Relaxed structures: Fm-3m AgBr(100) on P-421m BaTe3(001)

4 cells of AgBr(100) on 1 of BaTe3(001), with [01-1] along [100]; the film is strained by −1.8% and −1.8% in the plane and +2.1% along its normal. The learned potential PET-MAD placed the film on the substrate, for up to three pairs of terminations. DFT then relaxed up to 6 Å on each side of the interface, with the rest of the substrate held and the rest of the film rigid, and the same atoms of each slab alone.

The interface (32 Ag, 10 Ba, 32 Br and 30 Te atoms), relaxed in r2SCAN+rVV10:
104
Lattice="7.9709 0 0 0 7.9709 0 0 0 60.48" pbc="T T F"
Te 6.367 2.402 7.442
Te 1.576 5.581 7.444
Te 7.957 3.99 9.093
Ba 7.967 0.017 9.528
Ba 3.975 4.002 9.529
Te 3.991 0.011 10.299
Te 2.314 1.675 11.792
Te 6.323 2.346 11.835
Te 1.638 5.632 11.833
Te 5.655 6.306 11.79
Te 0 3.985 13.458
Ba 0 0 13.995
Ba 3.985 3.985 13.995
Te 3.985 0 14.533
Te 2.385 1.601 16.193
Te 6.37 2.385 16.224
Te 1.601 5.586 16.224
Te 5.586 6.37 16.193
Te 0 3.985 17.884
Ba 0 0 18.422
Ba 3.985 3.985 18.422
Te 3.985 0 18.959
Te 2.385 1.601 20.619
Te 5.586 6.37 20.619
Te 6.37 2.385 20.651
Te 1.601 5.586 20.651
Te 0 3.985 22.311
Ba 0 0 22.848
Ba 3.985 3.985 22.848
Te 3.985 0 23.385
Te 2.363 1.608 25.014
Te 5.594 6.348 25.014
Te 6.323 2.337 25.144
Te 1.639 5.624 25.114
Te 0.006 3.987 26.647
Ba 3.954 3.962 27.366
Ba 7.952 7.939 27.367
Te 3.959 7.941 27.836
Te 2.293 1.634 29.368
Te 5.624 6.274 29.365
Br 7.753 3.762 31.842
Ag 1.905 1.901 32.245
Ag 5.894 5.884 32.24
Br 3.779 4.012 32.272
Br 0.034 7.761 32.275
Br 4.021 0.026 32.517
Ag 5.909 1.922 32.452
Ag 1.901 5.882 32.466
Ag 7.927 3.917 34.96
Br 1.88 1.948 35.175
Ag 3.923 3.886 35.19
Br 5.957 5.84 35.17
Ag 7.897 7.883 35.193
Br 5.949 1.938 35.283
Br 1.923 5.883 35.298
Ag 3.93 7.89 35.305
Ag 1.931 1.905 38.143
Ag 5.916 1.905 38.143
Br 3.924 3.897 38.143
Br 7.909 3.897 38.143
Ag 1.931 5.89 38.143
Ag 5.916 5.89 38.143
Br 3.924 7.883 38.143
Br 7.909 7.883 38.143
Br 1.931 1.905 41.071
Br 5.916 1.905 41.071
Ag 3.924 3.897 41.071
Ag 7.909 3.897 41.071
Br 1.931 5.89 41.071
Br 5.916 5.89 41.071
Ag 3.924 7.883 41.071
Ag 7.909 7.883 41.071
Ag 1.931 1.905 44
Ag 5.916 1.905 44
Br 3.924 3.897 44
Br 7.909 3.897 44
Ag 1.931 5.89 44
Ag 5.916 5.89 44
Br 3.924 7.883 44
Br 7.909 7.883 44
Br 1.931 1.905 46.928
Br 5.916 1.905 46.928
Ag 3.924 3.897 46.928
Ag 7.909 3.897 46.928
Br 1.931 5.89 46.928
Br 5.916 5.89 46.928
Ag 3.924 7.883 46.928
Ag 7.909 7.883 46.928
Br 3.922 3.898 49.79
Br 7.908 3.898 49.79
Br 3.922 7.883 49.79
Br 7.908 7.883 49.79
Ag 1.927 1.901 50.095
Ag 5.913 1.901 50.095
Ag 1.927 5.887 50.095
Ag 5.913 5.887 50.095
Ag 3.919 3.918 52.585
Ag 7.904 3.918 52.585
Ag 3.919 7.904 52.585
Ag 7.904 7.904 52.585
Br 1.926 1.927 52.969
Br 5.912 1.927 52.969
Br 1.926 5.912 52.969
Br 5.912 5.912 52.969

The strained slab of Fm-3m AgBr(100) alone (32 Ag and 32 Br atoms), relaxed in r2SCAN+rVV10:
64
Lattice="7.9709 0 0 0 7.9709 0 0 0 34.56" pbc="T T F"
Br 3.919 0.811 6.809
Br 3.921 4.802 6.819
Br 7.904 0.338 6.96
Br 7.907 4.319 6.997
Ag 1.99 2.66 7.397
Ag 5.859 2.653 7.399
Ag 1.974 6.645 7.406
Ag 5.867 6.643 7.409
Ag 3.917 7.79 9.548
Ag 3.918 3.802 9.558
Ag 7.902 3.832 9.92
Ag 7.904 7.812 9.867
Br 1.948 1.842 10.081
Br 5.876 1.835 10.082
Br 1.961 5.831 10.087
Br 5.883 5.825 10.088
Ag 1.923 1.878 12.956
Ag 5.909 1.878 12.956
Br 3.916 3.871 12.956
Br 7.901 3.871 12.956
Ag 1.923 5.864 12.956
Ag 5.909 5.864 12.956
Br 3.916 7.856 12.956
Br 7.901 7.856 12.956
Br 1.923 1.878 15.884
Br 5.909 1.878 15.884
Ag 3.916 3.871 15.884
Ag 7.901 3.871 15.884
Br 1.923 5.864 15.884
Br 5.909 5.864 15.884
Ag 3.916 7.856 15.884
Ag 7.901 7.856 15.884
Ag 1.923 1.878 18.813
Ag 5.909 1.878 18.813
Br 3.916 3.871 18.813
Br 7.901 3.871 18.813
Ag 1.923 5.864 18.813
Ag 5.909 5.864 18.813
Br 3.916 7.856 18.813
Br 7.901 7.856 18.813
Br 1.923 1.878 21.741
Br 5.909 1.878 21.741
Ag 3.916 3.871 21.741
Ag 7.901 3.871 21.741
Br 1.923 5.864 21.741
Br 5.909 5.864 21.741
Ag 3.916 7.856 21.741
Ag 7.901 7.856 21.741
Br 3.915 3.871 24.603
Br 7.9 3.871 24.603
Br 3.915 7.857 24.603
Br 7.9 7.857 24.603
Ag 1.92 1.875 24.908
Ag 5.905 1.875 24.908
Ag 1.92 5.86 24.908
Ag 5.905 5.86 24.908
Ag 3.911 3.892 27.398
Ag 7.897 3.892 27.398
Ag 3.911 7.877 27.398
Ag 7.897 7.877 27.398
Br 1.919 1.9 27.782
Br 5.904 1.9 27.782
Br 1.919 5.886 27.782
Br 5.904 5.886 27.782
